Relaxed structures: Fm-3m MgO(100) on Fm-3m YN(100)

5 cells of MgO(100) on 4 of YN(100), with [031] along [011]; the film is strained by +4.4% and +4.4% in the plane and −2.1% along its normal. The learned potential PET-MAD placed the film on the substrate, for up to three pairs of terminations. DFT then relaxed up to 6 Å on each side of the interface, with the rest of the substrate held and the rest of the film rigid, and the same atoms of each slab alone.

The interface (45 Mg, 40 N, 45 O and 40 Y atoms), relaxed in r2SCAN+rVV10:
170
Lattice="6.9108 0 0 0 6.9108 0 0 0 56" pbc="T T F"
Y 1.728 1.726 7.501
Y 5.183 1.726 7.501
N 3.451 3.452 7.538
N 6.906 3.452 7.538
Y 1.728 5.181 7.501
Y 5.183 5.181 7.501
N 3.451 6.907 7.538
N 6.906 6.907 7.538
Y 0.003 0 9.883
Y 3.459 0 9.883
N 1.723 1.727 9.865
N 5.178 1.727 9.865
Y 0.003 3.456 9.883
Y 3.459 3.456 9.883
N 1.723 5.182 9.865
N 5.178 5.182 9.865
N 0 0 12.336
N 3.455 0 12.336
Y 1.728 1.728 12.336
Y 5.183 1.728 12.336
N 0 3.455 12.336
N 3.455 3.455 12.336
Y 1.728 5.183 12.336
Y 5.183 5.183 12.336
Y 0 0 14.779
Y 3.455 0 14.779
N 1.728 1.728 14.779
N 5.183 1.728 14.779
Y 0 3.455 14.779
Y 3.455 3.455 14.779
N 1.728 5.183 14.779
N 5.183 5.183 14.779
N 0 0 17.222
N 3.455 0 17.222
Y 1.728 1.728 17.222
Y 5.183 1.728 17.222
N 0 3.455 17.222
N 3.455 3.455 17.222
Y 1.728 5.183 17.222
Y 5.183 5.183 17.222
Y 0 0 19.666
Y 3.455 0 19.666
N 1.728 1.728 19.666
N 5.183 1.728 19.666
Y 0 3.455 19.666
Y 3.455 3.455 19.666
N 1.728 5.183 19.666
N 5.183 5.183 19.666
N 0 0 22.109
N 3.455 0 22.109
Y 1.728 1.728 22.109
Y 5.183 1.728 22.109
N 0 3.455 22.109
N 3.455 3.455 22.109
Y 1.728 5.183 22.109
Y 5.183 5.183 22.109
Y 0 0 24.552
Y 3.455 0 24.552
N 1.728 1.728 24.552
N 5.183 1.728 24.552
Y 0 3.455 24.552
Y 3.455 3.455 24.552
N 1.728 5.183 24.552
N 5.183 5.183 24.552
N 3.458 0.005 26.972
Y 1.736 1.705 27.003
Y 5.162 1.72 27.003
N 3.45 3.457 27.015
N 6.909 3.451 27.045
Y 1.751 5.189 27.001
Y 5.177 5.205 27.002
N 0.005 6.909 27.015
Y 6.894 3.436 29.329
N 5.232 5.28 29.346
N 1.678 1.647 29.369
N 5.091 1.797 29.36
Y 3.438 3.466 29.385
N 1.815 5.154 29.354
Y 0.027 6.887 29.385
Y 3.474 0.015 29.457
O 3.493 0.067 31.929
Mg 1.47 1.031 32.011
Mg 4.438 2.092 32.037
Mg 2.546 4.985 32.037
O 6.393 1.52 32.107
O 2.086 2.989 32.09
O 4.908 4.092 32.119
O 0.584 5.606 32.1
Mg 5.488 6.051 32.06
Mg 0.035 3.556 32.307
Mg 3.485 0.088 34.115
O 1.458 0.798 34.118
Mg 6.286 1.427 34.148
O 4.196 2.117 34.122
Mg 2.156 2.876 34.144
O 2.78 4.965 34.121
Mg 0.7 5.671 34.149
O 5.522 6.294 34.125
O 0.043 3.55 34.231
Mg 4.823 4.201 34.153
O 3.49 0.088 36.196
Mg 1.433 0.789 36.194
O 6.261 1.455 36.195
Mg 4.189 2.146 36.194
O 2.127 2.858 36.196
Mg 0.038 3.546 36.209
O 4.856 4.229 36.196
Mg 2.79 4.94 36.194
O 0.721 5.637 36.196
Mg 5.549 6.302 36.194
Mg 3.491 0.089 38.247
O 1.418 0.78 38.247
Mg 6.256 1.472 38.247
O 4.182 2.163 38.247
Mg 2.109 2.854 38.247
O 0.036 3.545 38.247
Mg 4.873 4.236 38.247
O 2.8 4.927 38.247
Mg 0.727 5.618 38.247
O 5.565 6.309 38.247
O 3.491 0.089 40.295
Mg 1.418 0.78 40.295
O 6.256 1.472 40.295
Mg 4.182 2.163 40.295
O 2.109 2.854 40.295
Mg 0.036 3.545 40.295
O 4.873 4.236 40.295
Mg 2.8 4.927 40.295
O 0.727 5.618 40.295
Mg 5.565 6.309 40.295
Mg 3.491 0.089 42.343
O 1.418 0.78 42.343
Mg 6.256 1.472 42.343
O 4.182 2.163 42.343
Mg 2.109 2.854 42.343
O 0.036 3.545 42.343
Mg 4.873 4.236 42.343
O 2.8 4.927 42.343
Mg 0.727 5.618 42.343
O 5.565 6.309 42.343
O 3.49 0.088 44.382
Mg 1.413 0.779 44.395
O 6.254 1.47 44.382
Mg 4.177 2.162 44.395
O 2.107 2.853 44.382
Mg 0.031 3.544 44.395
O 4.872 4.235 44.382
Mg 2.795 4.926 44.395
O 0.725 5.617 44.382
Mg 5.56 6.308 44.395
Mg 3.491 0.09 46.447
O 1.414 0.779 46.429
Mg 6.255 1.472 46.447
O 4.178 2.161 46.429
Mg 2.109 2.854 46.447
O 0.032 3.543 46.429
Mg 4.873 4.236 46.447
O 2.796 4.925 46.429
Mg 0.727 5.619 46.447
O 5.561 6.307 46.429
O 3.489 0.088 48.513
Mg 1.416 0.779 48.486
O 6.253 1.47 48.513
Mg 4.181 2.161 48.486
O 2.106 2.852 48.513
Mg 0.034 3.543 48.486
O 4.871 4.234 48.513
Mg 2.798 4.926 48.486
O 0.724 5.617 48.513
Mg 5.563 6.308 48.486

The strained slab of Fm-3m MgO(100) alone (45 Mg and 45 O atoms), relaxed in r2SCAN+rVV10:
90
Lattice="6.9108 0 0 0 6.9108 0 0 0 30.24" pbc="T T F"
O 3.494 0.091 6.892
Mg 1.421 0.782 6.94
O 6.258 1.473 6.892
Mg 4.185 2.164 6.94
O 2.112 2.855 6.892
Mg 0.039 3.546 6.94
O 4.876 4.238 6.892
Mg 2.803 4.928 6.94
O 0.73 5.62 6.892
Mg 5.567 6.31 6.94
Mg 3.494 0.091 8.965
O 1.421 0.782 8.973
Mg 6.258 1.473 8.965
O 4.186 2.164 8.973
Mg 2.112 2.855 8.965
O 0.039 3.547 8.973
Mg 4.876 4.237 8.965
O 2.803 4.929 8.973
Mg 0.73 5.62 8.965
O 5.568 6.311 8.973
O 3.495 0.091 11.02
Mg 1.421 0.782 11.023
O 6.259 1.473 11.02
Mg 4.186 2.164 11.023
O 2.113 2.856 11.02
Mg 0.039 3.547 11.023
O 4.877 4.238 11.02
Mg 2.804 4.929 11.023
O 0.731 5.62 11.02
Mg 5.568 6.311 11.023
Mg 3.495 0.091 13.072
O 1.422 0.783 13.072
Mg 6.26 1.474 13.072
O 4.186 2.165 13.072
Mg 2.113 2.856 13.072
O 0.04 3.547 13.072
Mg 4.877 4.238 13.072
O 2.804 4.929 13.072
Mg 0.731 5.62 13.072
O 5.569 6.311 13.072
O 3.495 0.091 15.12
Mg 1.422 0.783 15.12
O 6.26 1.474 15.12
Mg 4.186 2.165 15.12
O 2.113 2.856 15.12
Mg 0.04 3.547 15.12
O 4.877 4.238 15.12
Mg 2.804 4.929 15.12
O 0.731 5.62 15.12
Mg 5.569 6.311 15.12
Mg 3.495 0.091 17.168
O 1.422 0.783 17.168
Mg 6.26 1.474 17.168
O 4.186 2.165 17.168
Mg 2.113 2.856 17.168
O 0.04 3.547 17.168
Mg 4.877 4.238 17.168
O 2.804 4.929 17.168
Mg 0.731 5.62 17.168
O 5.569 6.311 17.168
O 3.494 0.09 19.207
Mg 1.417 0.782 19.22
O 6.258 1.473 19.207
Mg 4.181 2.164 19.22
O 2.111 2.855 19.207
Mg 0.035 3.546 19.22
O 4.876 4.237 19.207
Mg 2.799 4.928 19.22
O 0.729 5.619 19.207
Mg 5.564 6.31 19.22
Mg 3.495 0.092 21.273
O 1.418 0.781 21.255
Mg 6.259 1.474 21.273
O 4.183 2.163 21.255
Mg 2.113 2.857 21.273
O 0.036 3.545 21.255
Mg 4.877 4.239 21.273
O 2.8 4.928 21.255
Mg 0.731 5.621 21.273
O 5.565 6.31 21.255
O 3.492 0.09 23.338
Mg 1.42 0.781 23.311
O 6.257 1.472 23.338
Mg 4.184 2.163 23.311
O 2.11 2.854 23.338
Mg 0.038 3.546 23.311
O 4.875 4.237 23.338
Mg 2.802 4.928 23.311
O 0.728 5.619 23.338
Mg 5.567 6.31 23.311
